Relaxed structures from a DFT study of the reaction SnH4(g) → SnH3* + H* (dissociative adsorption) at the two atoms of one dimer (bare Ge and bare Ge) on otherwise H-covered Ge(001)-2×1

They can include metastable forms and reference structures, such as a clean host or a free molecule. Learned potentials proposed many of the starting structures, and made any amorphous part.

A slab (Ge112H50Sn), relaxed in r2SCAN+rVV10 with the first 64 atoms held:
163
Lattice="16.001 0 0 0 16.001 0 0 0 27.5" pbc="T T F"
H 2 0.829 6
H 6 0.829 6
H 10.001 0.829 6
H 14.001 0.829 6
H 2 3.171 6
H 6 3.171 6
H 10.001 3.171 6
H 14.001 3.171 6
H 2 4.829 6
H 6 4.829 6
H 10.001 4.829 6
H 14.001 4.829 6
H 2 7.171 6
H 6 7.171 6
H 10.001 7.171 6
H 14.001 7.171 6
H 2 8.83 6
H 6 8.83 6
H 10.001 8.83 6
H 14.001 8.83 6
H 2 11.172 6
H 6 11.172 6
H 10.001 11.172 6
H 14.001 11.172 6
H 2 12.83 6
H 6 12.83 6
H 10.001 12.83 6
H 14.001 12.83 6
H 2 15.172 6
H 6 15.172 6
H 10.001 15.172 6
H 14.001 15.172 6
Ge 2 2 7
Ge 6 2 7
Ge 10.001 2 7
Ge 14.001 2 7
Ge 2 6 7
Ge 6 6 7
Ge 10.001 6 7
Ge 14.001 6 7
Ge 2 10.001 7
Ge 6 10.001 7
Ge 10.001 10.001 7
Ge 14.001 10.001 7
Ge 2 14.001 7
Ge 6 14.001 7
Ge 10.001 14.001 7
Ge 14.001 14.001 7
Ge 0 2 8.414
Ge 4 2 8.414
Ge 8.001 2 8.414
Ge 12.001 2 8.414
Ge 0 6 8.414
Ge 4 6 8.414
Ge 8.001 6 8.414
Ge 12.001 6 8.414
Ge 0 10.001 8.414
Ge 4 10.001 8.414
Ge 8.001 10.001 8.414
Ge 12.001 10.001 8.414
Ge 0 14.001 8.414
Ge 4 14.001 8.414
Ge 8.001 14.001 8.414
Ge 12.001 14.001 8.414
Ge 4.033 0 9.824
Ge 7.971 0 9.824
Ge 12.033 0 9.822
Ge 15.97 0 9.822
Ge 4.03 4 9.823
Ge 7.971 4.002 9.826
Ge 12.032 3.999 9.82
Ge 15.964 4.001 9.823
Ge 4.028 8 9.821
Ge 7.974 8.001 9.82
Ge 12.039 8 9.82
Ge 15.964 8.001 9.821
Ge 4.031 12.001 9.823
Ge 7.972 11.999 9.826
Ge 12.032 12.002 9.821
Ge 15.965 12 9.823
Ge 2 0 11.149
Ge 1.998 3.999 11.147
Ge 1.996 8.001 11.146
Ge 10.005 8 11.142
Ge 1.998 12.002 11.147
Ge 10.002 -0.001 11.151
Ge 10.005 3.998 11.152
Ge 10.005 12.002 11.153
Ge 6.003 0 11.323
Ge 14.002 0 11.319
Ge 5.999 3.999 11.322
Ge 13.995 4.004 11.322
Ge 6.001 8 11.311
Ge 14.003 8.001 11.325
Ge 5.999 12.003 11.323
Ge 13.996 11.996 11.322
Ge 1.999 2.001 12.513
Ge 10.006 1.999 12.515
Ge 1.991 6.001 12.51
Ge 10.044 6.006 12.511
Ge 1.991 10.001 12.509
Ge 10.044 9.993 12.513
Ge 1.999 14.001 12.513
Ge 10.005 14.001 12.516
Ge 6.004 2.001 12.789
Ge 13.997 2 12.777
Ge 5.993 6.008 12.779
Ge 13.967 6 12.787
Ge 5.992 9.992 12.778
Ge 13.967 10.001 12.788
Ge 6.004 14 12.789
Ge 13.996 14.001 12.778
Ge 8.129 5.976 14.044
Ge 8.127 10.024 14.045
Ge 0.113 2 14.068
Ge 3.882 2 14.073
Ge 8.124 2.001 14.077
Ge 11.887 2.009 14.075
Ge 0.095 5.992 14.052
Ge 3.872 5.999 14.076
Ge 11.88 6.116 14.129
Ge 11.881 9.884 14.13
Ge 0.095 10.01 14.052
Ge 3.872 10.003 14.075
Ge 0.113 14.002 14.068
Ge 3.882 14.002 14.073
Ge 8.124 13.999 14.078
Ge 11.886 13.991 14.077
Ge 9.044 8 15.111
Ge 0.748 0 15.33
Ge 3.243 0 15.334
Ge 8.763 0 15.337
Ge 11.259 0 15.332
Ge 0.74 4.004 15.328
Ge 3.237 3.998 15.335
Ge 8.792 4.001 15.327
Ge 11.289 4.04 15.308
Ge 0.694 8.001 15.31
Ge 3.18 8.001 15.312
Ge 0.742 11.998 15.328
Ge 3.238 12.004 15.335
Ge 8.789 11.999 15.329
Ge 11.287 11.96 15.309
Ge 11.523 8 15.777
H 5.989 6.56 16.503
H 6 9.455 16.536
H 0.214 0 16.773
H 3.779 0.001 16.777
H 8.226 0 16.779
H 11.788 0.002 16.777
H 0.208 4.005 16.771
H 3.773 4.007 16.778
H 8.23 4.032 16.763
H 11.783 3.997 16.767
H 0.184 8 16.761
H 3.673 8.006 16.784
H 8.339 7.994 16.792
H 0.209 11.995 16.771
H 3.776 11.996 16.778
H 8.226 11.966 16.764
H 11.782 12.004 16.767
Sn 6.561 7.997 17.201
H 6.584 7.977 18.906

A slab (Ge112H50Sn), relaxed in r2SCAN+rVV10 with the first 64 atoms held:
163
Lattice="16.001 0 0 0 16.001 0 0 0 27.5" pbc="T T F"
H 2 0.829 6
H 6 0.829 6
H 10.001 0.829 6
H 14.001 0.829 6
H 2 3.171 6
H 6 3.171 6
H 10.001 3.171 6
H 14.001 3.171 6
H 2 4.829 6
H 6 4.829 6
H 10.001 4.829 6
H 14.001 4.829 6
H 2 7.171 6
H 6 7.171 6
H 10.001 7.171 6
H 14.001 7.171 6
H 2 8.83 6
H 6 8.83 6
H 10.001 8.83 6
H 14.001 8.83 6
H 2 11.172 6
H 6 11.172 6
H 10.001 11.172 6
H 14.001 11.172 6
H 2 12.83 6
H 6 12.83 6
H 10.001 12.83 6
H 14.001 12.83 6
H 2 15.172 6
H 6 15.172 6
H 10.001 15.172 6
H 14.001 15.172 6
Ge 2 2 7
Ge 6 2 7
Ge 10.001 2 7
Ge 14.001 2 7
Ge 2 6 7
Ge 6 6 7
Ge 10.001 6 7
Ge 14.001 6 7
Ge 2 10.001 7
Ge 6 10.001 7
Ge 10.001 10.001 7
Ge 14.001 10.001 7
Ge 2 14.001 7
Ge 6 14.001 7
Ge 10.001 14.001 7
Ge 14.001 14.001 7
Ge 0 2 8.414
Ge 4 2 8.414
Ge 8.001 2 8.414
Ge 12.001 2 8.414
Ge 0 6 8.414
Ge 4 6 8.414
Ge 8.001 6 8.414
Ge 12.001 6 8.414
Ge 0 10.001 8.414
Ge 4 10.001 8.414
Ge 8.001 10.001 8.414
Ge 12.001 10.001 8.414
Ge 0 14.001 8.414
Ge 4 14.001 8.414
Ge 8.001 14.001 8.414
Ge 12.001 14.001 8.414
Ge 4.032 0 9.823
Ge 7.972 0 9.823
Ge 12.035 -0.001 9.821
Ge 15.97 0 9.821
Ge 4.029 4 9.821
Ge 7.973 4.002 9.824
Ge 12.035 4 9.822
Ge 15.965 4.002 9.825
Ge 4.027 8 9.82
Ge 7.974 8 9.82
Ge 12.039 8 9.822
Ge 15.964 8.001 9.822
Ge 4.027 12.001 9.821
Ge 7.971 11.999 9.825
Ge 12.033 12 9.824
Ge 15.963 12 9.824
Ge 2 0.001 11.149
Ge 1.998 4 11.148
Ge 1.996 8.001 11.147
Ge 10.004 7.998 11.144
Ge 1.996 12.002 11.148
Ge 10.004 15.998 11.148
Ge 10.005 3.998 11.152
Ge 10.002 12 11.155
Ge 6.002 0 11.32
Ge 14.003 -0.001 11.319
Ge 6 3.997 11.317
Ge 13.998 4.009 11.329
Ge 6.001 7.999 11.309
Ge 14.004 8 11.329
Ge 5.997 12.008 11.314
Ge 13.996 11.992 11.329
Ge 2 2.001 12.513
Ge 10.011 1.996 12.511
Ge 1.995 6.001 12.511
Ge 10.045 6.004 12.515
Ge 1.992 10.001 12.51
Ge 10.042 9.99 12.519
Ge 1.999 14.001 12.512
Ge 10.006 14.002 12.515
Ge 6.003 2.001 12.783
Ge 14 2 12.778
Ge 5.991 6.004 12.772
Ge 13.973 6.005 12.8
Ge 5.984 10 12.764
Ge 13.971 9.995 12.8
Ge 6.003 14.002 12.785
Ge 13.998 14 12.779
Ge 8.12 5.974 14.042
Ge 8.106 10.041 14.04
Ge 0.116 2.001 14.07
Ge 3.884 1.999 14.071
Ge 8.125 1.997 14.064
Ge 11.889 2.007 14.075
Ge 0.107 6.001 14.064
Ge 3.879 6.001 14.072
Ge 11.879 6.119 14.136
Ge 11.877 9.881 14.141
Ge 0.105 10.002 14.065
Ge 3.876 10.005 14.068
Ge 0.115 14.001 14.07
Ge 3.882 14.002 14.07
Ge 8.123 14.003 14.074
Ge 11.887 13.991 14.076
Ge 9.024 8.015 15.083
Ge 0.751 0 15.331
Ge 3.246 0 15.333
Ge 8.762 0.002 15.334
Ge 11.259 -0.001 15.331
Ge 0.748 4.004 15.328
Ge 3.245 4 15.33
Ge 8.794 3.992 15.316
Ge 11.289 4.038 15.308
Ge 0.74 8.001 15.326
Ge 3.235 8.003 15.322
Ge 0.747 11.999 15.329
Ge 3.243 12.004 15.331
Ge 8.787 12.006 15.328
Ge 11.284 11.962 15.311
Ge 11.484 7.998 15.781
H 6.044 6.334 16.697
H 8.158 8.18 16.714
H 0.218 -0.001 16.775
H 3.784 0 16.775
H 8.222 0.006 16.775
H 11.786 -0.001 16.777
H 0.22 4.003 16.774
H 3.78 4.002 16.775
H 8.229 4.001 16.75
H 11.773 3.993 16.77
H 0.219 7.998 16.774
H 3.768 8.009 16.769
H 0.217 12.001 16.774
H 3.782 11.999 16.773
H 8.221 11.972 16.76
H 11.774 12.009 16.771
Sn 7.087 7.176 17.742
H 8.148 6.188 18.627
H 6.295 8.337 18.705
